Relaxed structures from a DFT study of these cases:
- an O vacancy with added F near the interface of amorphous HfO2 on amorphous InGa3Zn2O8
- an O vacancy near the interface of amorphous HfO2 on amorphous InGa3Zn2O8

They can include metastable forms and reference structures, such as a clean host or a free molecule. Learned potentials proposed many of the starting structures, and made any amorphous part.

A periodic cell (FGa30Hf40In10O160Zn20, charge +1), relaxed in HSE06:
261
Lattice="11 0 0 0 11 0 0 0 25.96" pbc="T T T"
O 8.121 1.481 0.022
O 6.314 8.366 0.022
Ga 0.819 4.821 0.256
O 0.619 1.355 0.441
Ga 1.812 9.344 0.576
O 4.439 5.795 0.685
O 4.249 10.979 0.671
O 0.548 8.03 0.85
O 3.462 8.453 0.895
O 10.262 5.829 0.988
In 9.769 2.425 1.148
Zn 4.737 1.836 1.169
O 7.72 9.988 1.274
O 7.176 5.737 1.647
O 1.82 5.492 1.717
Zn 7.295 0.831 1.763
Zn 7.065 7.909 1.788
In 9.775 9.795 1.842
O 1.034 10.345 1.957
Ga 4.49 9.743 2.095
Ga 1.388 1.274 2.179
O 3.131 1.994 2.28
O 6.248 2.523 2.28
Ga 0.517 6.755 2.305
O 8.979 7.769 2.327
O 0.593 3.037 2.429
Zn 5.859 4.458 2.352
In 3.471 6.753 2.448
O 9.355 0.838 2.506
Ga 8.893 5.585 2.524
O 8.901 3.703 2.582
Zn 2.615 3.825 2.741
O 5.233 8.037 2.852
O 5.753 10.984 2.995
O 1.732 7.833 3.159
O 4.243 4.901 3.364
O 3.337 10.116 3.486
O 10.573 5.8 3.587
Zn 7.677 2.754 3.74
Ga 1.502 9.628 3.739
Zn 4.033 0.935 3.783
Ga 0.159 4.074 3.925
O 10.289 9.601 3.972
O 1.168 0.725 4.096
O 8.128 6.048 4.246
In 10.096 0.745 4.532
In 9.042 7.923 4.487
Ga 6.739 10.617 4.478
O 1.897 4.292 4.589
Ga 5.439 7.854 4.713
O 7.095 8.859 4.687
O 8.018 0.954 4.939
O 3.489 6.898 4.873
O 10.229 2.948 5.043
O 6.566 3.595 5.034
Ga 3.469 5.06 5.174
O 3.676 1.937 5.314
Ga 7.216 5.188 5.549
O 1.607 9.283 5.591
O 5.898 6.426 5.729
O 5.87 0.219 5.974
In 1.9 1.213 6.045
Ga 2.769 8.017 6.126
Zn 5.07 2.903 6.166
O 4.579 8.68 6.335
O 9.734 7.869 6.436
O 10.806 0.293 6.556
Zn 0.019 9.279 6.702
Ga 7.444 1.07 6.781
Ga 10.444 3.381 6.815
O 4.082 4.526 6.836
Ga 4.745 10.358 7.117
O 7.967 5.164 7.249
O 1.039 2.606 7.322
O 10.551 5.125 7.298
Zn 5.668 7.228 7.423
O 3.032 10.974 7.388
O 6.33 2.318 7.551
O 9.087 2.299 7.568
Ga 9.133 6.596 7.617
O 2.061 7.413 7.704
O 8.321 10.731 7.77
Ga 9.921 0.625 8.195
O 7.422 7.626 8.223
Zn 0.938 5.882 8.278
O 5.802 10.389 8.597
In 7.699 3.6 8.666
O 0.418 9.8 8.658
Ga 4.219 4.665 8.773
Ga 7.463 9.392 8.847
O 4.56 6.647 8.893
Ga 2.213 10.321 8.909
Zn 1.794 2.652 9.014
O 3.788 2.867 9.14
Zn 5.485 1.533 9.168
O 10.212 6.895 9.2
Ga 2.866 7.379 9.443
O 6.029 4.627 9.557
O 2.388 5.452 9.59
O 3.479 9.166 9.575
O 1.975 0.775 9.96
O 9.913 0.983 10.018
Ga 10.737 8.687 10.011
O 7.191 2.051 10.069
O 8.96 9.314 10.117
In 6.337 6.628 10.193
O 8.878 4.162 10.427
O 6.439 8.817 10.466
O 1.357 7.83 10.587
O 1.117 3.146 10.737
Ga 9.569 5.87 10.667
Ga 4.886 9.877 10.666
O 4.856 0.696 10.761
Ga 8.317 0.934 10.993
Zn 0.502 0.462 11.117
In 3.346 1.988 11.184
O 8.16 6.853 11.166
Ga 1.85 4.789 11.396
Zn 7.252 3.476 11.541
O 3.546 4.011 11.674
O 10.996 5.341 11.671
Ga 7.963 8.806 11.666
O 0.119 9.61 11.828
O 5.106 6.662 11.869
In 10.287 3.156 12.004
O 7.692 10.687 12.181
O 4.549 9.37 12.379
O 8.377 2.101 12.474
Ga 4.736 5.046 12.516
Ga 1.164 8.046 12.475
O 0.004 1.308 12.796
O 2.133 6.337 12.814
O 2.833 0.949 12.896
O 6.229 4.094 12.962
Zn 5.714 8.049 13.18
O 1.302 3.745 13.296
O 10.621 7.427 13.388
O 7.617 8.249 13.355
Zn 10.406 10.422 13.434
Zn 3.495 10.242 13.612
O 9.721 4.221 13.773
Hf 0.27 5.539 13.847
O 2.131 8.63 14.048
Hf 7.427 0.807 14.057
Hf 1.585 1.962 14.054
O 4.313 5.236 14.362
Zn 8.94 7.463 14.507
O 5.739 2.014 14.703
Hf 3.198 6.917 14.686
O 8.944 10.692 14.683
Hf 5.747 4.006 15.028
O 4.932 7.948 14.956
O 0.561 10.807 15.025
O 8.481 2.148 15.277
O 1.677 5.671 15.349
O 6.154 10.634 15.297
O 3.051 2.446 15.464
O 3.34 10.597 15.51
O 7.326 5.07 15.568
O 10.085 5.967 15.585
O 0.41 2.226 15.689
Hf 9.146 4.1 15.761
Hf 9.96 0.867 16.046
Hf 4.627 1 16.119
O 7.964 7.909 16.134
Hf 1.595 9.454 16.085
Hf 6.179 8.859 16.411
O 2.707 7.664 16.572
O 0.018 8.126 16.682
O 5.426 3.912 17.014
O 10.976 4.136 17.008
Hf 1.84 3.01 17.084
Hf 0.711 6.225 17.065
O 10.086 10.388 17.438
O 5.481 7.187 17.52
O 5.941 1.217 17.684
O 8.444 4.278 17.669
Hf 9.15 8.495 17.711
O 9.512 1.847 17.791
Hf 6.855 5.63 17.75
O 2.225 10.053 17.837
O 3.49 1.898 17.867
O 4.971 9.707 17.948
O 7.49 9.683 17.913
O 2.191 4.82 18.009
O 1.031 1.76 18.438
Hf 3.673 8.103 18.399
O 8.238 6.848 18.64
Hf 5.241 2.857 18.822
Hf 10.063 3.662 18.827
O 10.77 5.763 18.876
O 1.665 7.483 18.96
Hf 10.045 0.429 19.18
Hf 2.551 0.503 19.228
Hf 6.386 10.883 19.204
O 6.018 4.798 19.364
O 10.145 8.402 19.522
O 3.853 6.495 19.657
Hf 1.799 5.589 19.913
O 4.481 0.93 20.018
O 6.799 2.133 19.966
O 0.742 10.7 20.013
O 3.227 9.39 20.089
O 8.354 10.795 20.096
O 8.837 4.565 20.175
O 9.825 2.099 20.295
O 0.678 3.919 20.332
O 4.113 3.476 20.44
Hf 9.47 6.533 20.396
Hf 0.986 8.743 20.489
O 6.129 9.773 20.952
O 2.108 1.599 21.127
Hf 4.798 5.374 21.071
O 0.459 6.758 21.243
Hf 7.748 3.319 21.273
O 8.047 7.723 21.284
Hf 0.3 2.463 21.672
O 2.736 5.54 21.747
Hf 3.927 1.865 21.827
Hf 4.362 9.024 21.84
Hf 8.13 9.64 21.801
O 6.701 4.939 21.896
O 10.315 9.497 21.911
O 5.306 7.183 22
O 2.293 8.409 22.154
O 9.194 5.842 22.429
O 9.399 3.107 22.481
O 4.219 10.956 22.514
F 7.366 1.68 22.666
O 5.456 2.898 22.925
Hf 7.277 6.673 22.928
O 4.424 3.907 22.99
Hf 1.648 6.729 23.049
O 0.75 3.614 23.246
O 0.342 1.005 23.303
O 7.194 8.678 23.488
O 8.73 10.639 23.549
Hf 10.703 10.132 23.743
Hf 9.776 4.491 23.823
O 3.11 1.68 24.01
O 0.33 8.175 23.956
O 4.263 8.942 23.997
O 3.138 6.335 24.368
O 5.82 5.975 24.478
Hf 6.857 2.21 24.61
O 7.954 3.915 24.611
O 0.372 5.815 24.579
Hf 3.885 10.867 24.57
O 6.049 0.272 24.715
Hf 1.268 2.19 24.703
O 8.535 6.524 24.736
Hf 4.079 4.58 25.031
O 1.896 10.28 24.968
Hf 7.513 9.906 25.135
Hf 4.669 7.493 25.313
Hf 10.217 7.367 25.422
O 10.606 3.511 25.541
O 9.635 9.397 25.546
O 5.311 3.049 25.644
O 2.326 3.804 25.61
Zn 7.255 5.393 25.74

A periodic cell (FGa30Hf40In10O160Zn20, charge +1), relaxed in HSE06:
261
Lattice="11 0 0 0 11 0 0 0 25.96" pbc="T T T"
O 6.329 8.386 0.039
Ga 0.881 4.839 0.203
O 0.664 1.339 0.375
Ga 1.842 9.342 0.541
O 4.457 5.808 0.64
O 4.285 10.997 0.645
O 0.628 7.984 0.787
O 3.495 8.464 0.876
O 10.291 5.83 0.969
Zn 4.821 1.887 1.051
In 9.761 2.437 1.101
O 7.731 9.978 1.332
Zn 7.318 0.841 1.731
O 1.862 5.463 1.684
O 7.158 5.78 1.805
Zn 7.083 7.935 1.819
In 9.795 9.812 1.84
O 1.039 10.336 1.928
Ga 1.427 1.267 2.126
Ga 4.508 9.754 2.066
O 3.179 2.005 2.196
O 6.325 2.492 2.248
Ga 0.563 6.744 2.27
O 9.03 7.772 2.33
O 0.617 2.999 2.393
In 3.517 6.736 2.407
O 9.377 0.871 2.497
Ga 8.937 5.612 2.539
O 8.966 3.72 2.583
Zn 5.979 4.397 2.64
Zn 2.636 3.808 2.719
O 5.229 8.047 2.86
O 5.762 10.984 2.984
O 1.775 7.829 3.124
O 4.238 4.896 3.373
O 3.348 10.14 3.448
O 10.638 5.787 3.559
Zn 4.067 0.965 3.704
Ga 1.54 9.623 3.717
Zn 7.812 2.698 3.75
Ga 0.158 4.042 3.874
O 10.311 9.621 3.968
O 1.206 0.73 4.074
O 8.248 6.053 4.308
In 10.138 0.741 4.527
In 9.071 7.954 4.495
Ga 6.752 10.623 4.456
O 1.895 4.228 4.576
Ga 5.441 7.87 4.71
O 7.112 8.865 4.668
O 8.042 0.958 4.938
O 6.554 3.68 4.854
O 3.481 6.879 4.893
O 10.219 2.943 5.026
Ga 3.439 5.046 5.164
O 3.734 1.937 5.268
Ga 7.246 5.21 5.537
O 1.62 9.273 5.571
O 5.926 6.443 5.711
O 5.9 0.202 5.973
In 1.948 1.246 6.009
Zn 5.12 2.928 6.097
Ga 2.768 8.006 6.129
O 4.581 8.68 6.331
O 9.745 7.888 6.453
O 10.832 0.303 6.556
Zn 0.043 9.29 6.699
Ga 7.458 1.044 6.785
Ga 10.465 3.378 6.797
O 4.107 4.516 6.814
Ga 4.753 10.359 7.108
O 7.963 5.156 7.244
O 1.077 2.629 7.292
O 10.548 5.121 7.295
Zn 5.668 7.219 7.412
O 3.042 10.989 7.378
O 6.357 2.34 7.499
O 9.115 2.297 7.57
Ga 9.137 6.594 7.608
O 2.048 7.424 7.712
O 8.337 10.72 7.774
Ga 9.938 0.617 8.197
O 7.416 7.62 8.225
Zn 0.929 5.885 8.282
O 5.807 10.403 8.592
In 7.719 3.591 8.659
O 0.416 9.807 8.664
Ga 4.229 4.657 8.751
O 4.553 6.637 8.879
Ga 7.463 9.388 8.851
Ga 2.215 10.33 8.896
Zn 1.788 2.649 9.009
Zn 5.469 1.557 9.146
O 3.789 2.868 9.136
O 10.204 6.886 9.204
Ga 2.86 7.379 9.447
O 6.035 4.619 9.55
O 2.376 5.457 9.592
O 3.476 9.168 9.566
O 1.964 0.774 9.958
O 9.906 0.974 10.023
O 7.186 2.035 10.044
Ga 10.732 8.685 10.011
O 8.954 9.3 10.124
In 6.327 6.626 10.187
O 8.871 4.155 10.43
O 6.431 8.819 10.467
O 1.348 7.832 10.597
O 4.843 0.708 10.749
O 1.101 3.143 10.73
Ga 9.556 5.866 10.67
Ga 4.881 9.887 10.66
Ga 8.308 0.928 10.996
Zn 0.493 0.448 11.123
In 3.325 1.984 11.197
O 8.144 6.845 11.172
Ga 1.829 4.786 11.388
Zn 7.223 3.47 11.516
O 3.52 4.005 11.683
O 10.977 5.332 11.681
Ga 7.954 8.792 11.677
O 0.095 9.601 11.847
O 5.077 6.668 11.852
In 10.265 3.151 12.013
O 7.706 10.675 12.193
O 4.54 9.386 12.375
O 8.337 2.102 12.476
Ga 4.71 5.052 12.508
Ga 1.129 8.034 12.486
O 10.958 1.293 12.792
O 2.109 6.323 12.826
O 2.784 0.943 12.9
O 6.214 4.108 12.938
Zn 5.688 8.05 13.175
O 1.264 3.716 13.308
O 10.591 7.407 13.404
O 7.596 8.237 13.37
Zn 10.357 10.425 13.442
Zn 3.461 10.232 13.604
O 9.697 4.207 13.793
Hf 0.25 5.521 13.86
Hf 7.4 0.802 14.065
Hf 1.526 1.932 14.078
O 2.099 8.62 14.052
O 4.303 5.231 14.359
Zn 8.902 7.429 14.535
O 5.702 2.015 14.683
Hf 3.171 6.902 14.693
O 8.913 10.688 14.718
Hf 5.759 4.01 15.003
O 4.903 7.938 14.95
O 0.521 10.829 15.046
O 8.435 2.136 15.318
O 6.115 10.625 15.269
O 1.652 5.658 15.367
O 2.977 2.414 15.485
O 3.298 10.581 15.503
O 7.339 5.06 15.563
O 10.074 5.948 15.605
O 0.324 2.249 15.707
Hf 9.151 4.078 15.791
Hf 9.913 0.861 16.092
Hf 4.59 0.99 16.098
Hf 1.557 9.446 16.078
O 7.923 7.847 16.18
Hf 6.148 8.859 16.408
O 2.669 7.66 16.572
O 10.973 8.126 16.69
O 5.403 3.935 16.979
Hf 1.795 3.003 17.113
O 10.952 4.135 17.063
Hf 0.683 6.225 17.084
O 5.444 7.203 17.524
O 10.06 10.395 17.493
O 5.912 1.218 17.632
O 8.433 4.303 17.696
Hf 6.852 5.664 17.73
Hf 9.117 8.496 17.747
O 2.177 10.04 17.835
O 3.463 1.895 17.874
O 9.481 1.855 17.871
O 4.926 9.728 17.911
O 7.458 9.69 17.884
O 2.174 4.824 18.018
Hf 3.639 8.119 18.391
O 1.004 1.738 18.473
O 8.206 6.853 18.698
Hf 5.23 2.873 18.765
Hf 10.027 3.665 18.882
O 10.732 5.761 18.909
O 1.632 7.488 18.961
Hf 10.038 0.437 19.23
Hf 2.582 0.469 19.224
Hf 6.373 10.905 19.195
O 6.002 4.82 19.329
O 10.133 8.401 19.537
O 3.822 6.53 19.674
O 6.797 2.135 19.857
Hf 1.777 5.601 19.921
O 4.523 0.904 19.986
O 3.203 9.417 20.075
O 0.75 10.743 20.079
O 8.336 10.793 20.077
O 0.702 3.885 20.295
O 8.824 4.51 20.262
O 4.171 3.467 20.432
Hf 9.443 6.52 20.443
O 9.806 2.089 20.471
Hf 0.955 8.75 20.504
O 6.111 9.736 20.905
O 2.237 1.61 21.085
Hf 4.798 5.394 21.051
Hf 7.606 3.289 21.285
O 0.438 6.755 21.255
O 8.1 7.778 21.347
Hf 0.457 2.352 21.573
O 2.714 5.489 21.747
Hf 4.061 1.848 21.817
O 6.699 5.03 21.842
Hf 4.353 9.019 21.831
Hf 8.088 9.724 21.845
O 10.296 9.526 21.915
O 5.298 7.199 22.019
O 2.291 8.389 22.133
F 7.062 1.263 22.364
O 9.157 5.762 22.455
O 4.253 10.949 22.489
O 5.625 2.95 22.802
O 4.579 3.939 22.937
Hf 7.273 6.716 22.938
O 8.639 2.971 22.985
Hf 1.651 6.711 23.058
O 0.414 0.961 23.236
O 0.43 3.527 23.152
O 7.207 8.726 23.523
O 8.764 10.69 23.585
Hf 10.723 10.13 23.746
O 3.126 1.711 23.921
O 0.326 8.167 23.939
Hf 9.602 4.484 23.963
O 4.278 8.974 23.988
O 3.179 6.344 24.322
Hf 7.122 2.188 24.419
O 0.358 5.793 24.547
O 5.863 5.989 24.48
Hf 3.929 10.907 24.55
O 6.084 0.324 24.701
Hf 1.256 2.205 24.655
O 8.543 6.452 24.744
O 1.934 10.285 24.94
Hf 4.187 4.561 25.001
O 8.024 3.889 25.164
Hf 7.533 9.974 25.181
Hf 4.684 7.514 25.291
Hf 10.224 7.362 25.418
O 5.412 3.012 25.482
O 10.681 3.502 25.544
O 2.358 3.827 25.465
O 9.654 9.383 25.569
O 8.221 1.288 25.877
Zn 7.18 5.452 25.891

A periodic cell (FGa30Hf40In10O160Zn20, charge -1), relaxed in HSE06:
261
Lattice="11 0 0 0 11 0 0 0 25.96" pbc="T T T"
O 6.33 8.411 0.024
Ga 0.887 4.86 0.197
O 0.634 1.313 0.341
Ga 1.846 9.306 0.565
O 4.319 10.984 0.647
O 4.538 5.753 0.742
O 0.657 7.934 0.769
O 3.503 8.46 0.906
Zn 4.762 1.894 0.964
O 10.286 5.832 0.976
In 9.714 2.447 1.065
O 7.716 9.961 1.375
Zn 7.279 0.862 1.736
O 1.85 5.477 1.702
O 7.207 5.862 1.722
Zn 7.104 7.955 1.79
In 9.787 9.837 1.87
O 1.033 10.332 1.923
Ga 1.391 1.28 2.095
Zn 5.715 4.585 2.084
Ga 4.529 9.774 2.079
O 3.148 2.012 2.16
O 6.209 2.623 2.156
Ga 0.533 6.753 2.28
O 0.585 3.004 2.378
In 3.489 6.763 2.429
O 9.078 7.787 2.352
O 9.363 0.886 2.474
Ga 8.922 5.608 2.54
O 8.908 3.723 2.552
Zn 2.638 3.825 2.695
O 5.238 8.079 2.867
O 5.78 0.057 2.994
O 1.736 7.856 3.141
O 4.237 4.908 3.371
O 3.354 10.172 3.446
Zn 7.556 2.885 3.624
O 10.617 5.776 3.567
Zn 4.051 1.016 3.686
Ga 1.532 9.666 3.718
Ga 0.176 4.047 3.873
O 10.289 9.662 3.999
O 1.186 0.749 4.054
O 8.204 6.059 4.3
In 10.101 0.81 4.503
In 9.057 7.965 4.497
Ga 6.759 10.659 4.475
O 1.907 4.239 4.561
Ga 5.455 7.885 4.709
O 7.107 8.895 4.685
O 8.037 0.976 4.938
O 3.479 6.897 4.875
O 10.254 2.963 5.036
O 6.619 3.585 5.099
Ga 3.458 5.054 5.145
O 3.707 1.967 5.264
Ga 7.235 5.208 5.564
O 1.623 9.312 5.567
O 5.919 6.457 5.721
O 5.887 0.256 5.975
In 1.915 1.283 5.998
Ga 2.766 8.033 6.105
Zn 5.082 2.917 6.172
O 4.575 8.712 6.312
O 9.747 7.91 6.447
O 10.826 0.349 6.546
Zn 0.025 9.338 6.666
Ga 7.477 1.122 6.764
Ga 10.445 3.413 6.803
O 4.08 4.546 6.814
Ga 4.742 10.396 7.093
O 1.059 2.663 7.302
O 7.969 5.192 7.275
O 10.55 5.158 7.283
O 3.031 0.032 7.359
Zn 5.664 7.262 7.411
O 6.345 2.336 7.572
O 9.103 2.336 7.587
Ga 9.135 6.627 7.618
O 2.039 7.452 7.681
O 8.333 10.778 7.777
Ga 9.949 0.645 8.206
O 7.423 7.662 8.204
Zn 0.92 5.926 8.275
O 0.401 9.846 8.641
O 5.799 10.393 8.575
In 7.7 3.628 8.712
Ga 4.211 4.709 8.745
Ga 7.464 9.426 8.831
O 4.545 6.703 8.877
Ga 2.197 10.387 8.878
Zn 1.758 2.7 9.017
O 3.766 2.918 9.116
Zn 5.526 1.549 9.167
O 10.208 6.917 9.207
Ga 2.85 7.431 9.412
O 6.003 4.674 9.492
O 3.457 9.216 9.526
O 2.374 5.503 9.569
O 1.954 0.824 9.945
O 9.949 1.012 10.036
Ga 10.728 8.734 10.009
O 7.192 2.095 10.129
O 8.948 9.361 10.104
In 6.354 6.645 10.163
O 6.429 8.837 10.449
O 8.821 4.205 10.473
O 1.354 7.875 10.57
Ga 4.876 9.902 10.621
O 4.821 0.715 10.702
Ga 9.564 5.885 10.688
O 1.147 3.196 10.766
Ga 8.346 0.964 10.995
In 3.364 2.081 11.128
O 8.168 6.906 11.148
Zn 0.541 0.505 11.181
Ga 1.863 4.883 11.388
Zn 7.33 3.498 11.698
O 3.539 4.089 11.676
O 10.992 5.352 11.677
Ga 7.947 8.853 11.656
O 0.094 9.64 11.812
O 5.204 6.609 11.876
In 10.399 3.127 12.132
O 7.667 10.731 12.169
O 4.508 9.368 12.322
O 8.492 2.088 12.504
Ga 1.162 8.081 12.466
Ga 4.792 5.02 12.57
O 2.096 6.359 12.788
O 2.951 1.075 12.855
O 0.164 1.29 12.923
O 6.099 3.852 13.069
Zn 5.703 8.064 13.125
O 7.608 8.286 13.341
O 1.249 3.758 13.382
O 10.616 7.463 13.373
Zn 3.449 10.284 13.528
Zn 10.396 10.448 13.451
O 9.64 4.289 13.748
Hf 0.228 5.564 13.859
O 2.161 8.672 13.986
Hf 7.451 0.848 14.085
Hf 1.849 2.051 14.169
O 4.277 5.301 14.349
Zn 8.994 7.59 14.492
Hf 3.157 6.966 14.688
O 8.895 10.722 14.706
O 5.792 1.888 14.946
O 4.925 7.921 14.886
O 0.315 10.521 15.137
Hf 5.383 3.834 15.203
O 6.182 10.491 15.203
O 8.605 2.163 15.31
O 1.638 5.737 15.33
O 3.062 10.919 15.326
O 3.246 2.901 15.434
O 7.098 4.925 15.635
O 10.043 5.986 15.583
Hf 8.972 4.184 15.729
O 0.734 1.945 15.845
Hf 10.008 0.842 16.102
O 8.031 7.885 16.119
Hf 1.615 9.489 16.166
Hf 4.738 0.602 16.268
Hf 6.186 8.718 16.315
O 2.713 7.717 16.585
O 10.985 8.143 16.791
O 10.996 4.099 16.934
Hf 0.68 6.246 17.048
Hf 1.935 3.086 17.154
O 5.371 3.911 17.207
O 4.665 9.755 17.336
O 5.497 7.139 17.537
O 9.805 10.418 17.539
O 8.481 4.299 17.688
O 6.02 1.022 17.793
O 3.53 1.814 17.831
Hf 9.084 8.477 17.779
O 1.897 10.428 17.799
O 9.619 1.868 17.875
Hf 6.816 5.523 17.866
O 2.174 4.918 18.015
O 7.289 9.515 17.965
Hf 3.831 8.097 18.545
O 1.107 2.119 18.698
O 8.215 6.814 18.705
Hf 10.162 3.667 18.836
Hf 5.3 2.709 18.894
O 10.776 5.797 18.865
O 1.743 7.576 19.016
Hf 9.881 0.442 19.285
Hf 2.532 0.62 19.33
Hf 6.305 10.702 19.338
O 6.147 4.665 19.534
O 10.125 8.458 19.575
O 3.872 6.413 19.712
O 5.226 8.998 19.846
O 6.926 2.036 19.906
Hf 1.788 5.688 19.927
O 4.572 0.879 20.025
O 2.898 9.618 20.074
O 0.602 10.915 20.143
O 8.89 4.526 20.206
O 8.269 10.653 20.18
O 0.667 4.016 20.418
Hf 9.472 6.493 20.422
O 9.779 2.117 20.476
O 4.196 3.41 20.467
Hf 0.957 8.852 20.506
O 2.315 1.668 21.188
Hf 7.643 3.302 21.248
Hf 4.759 5.307 21.231
O 0.429 6.842 21.258
O 8.091 7.73 21.341
Hf 0.504 2.342 21.52
Hf 4.289 9.044 21.725
F 6.362 10.171 21.663
O 2.665 5.592 21.761
Hf 4.191 1.995 22.022
O 6.652 4.913 22.041
O 10.424 9.533 22.035
Hf 8.371 9.615 21.979
O 5.325 7.192 22.061
O 2.342 8.405 22.134
O 9.152 5.704 22.428
O 6.194 2.174 22.542
O 4.098 10.931 22.487
O 4.226 3.984 22.927
Hf 7.276 6.678 22.936
O 8.664 2.859 22.965
Hf 1.647 6.75 23.072
O 0.442 3.49 23.157
O 0.489 0.96 23.251
O 7.502 8.652 23.631
O 8.837 10.784 23.629
Hf 9.63 4.416 23.912
Hf 10.837 10.181 23.89
O 0.343 8.185 23.984
O 4.359 8.924 23.99
O 3.196 1.702 24.063
Hf 7.096 2.2 24.389
O 3.137 6.378 24.411
O 0.343 5.788 24.531
O 5.845 5.968 24.499
Hf 3.969 10.832 24.527
O 6.1 0.281 24.647
Hf 1.289 2.23 24.654
O 8.577 6.386 24.72
Hf 4.161 4.507 24.799
O 1.927 10.23 24.953
O 8.074 3.841 25.168
Hf 7.572 10.003 25.216
Hf 4.689 7.479 25.326
O 5.433 3.015 25.41
Hf 10.214 7.346 25.416
O 2.357 3.845 25.488
O 10.697 3.51 25.551
O 9.701 9.406 25.63
Zn 7.233 5.432 25.827
O 8.18 1.228 25.911
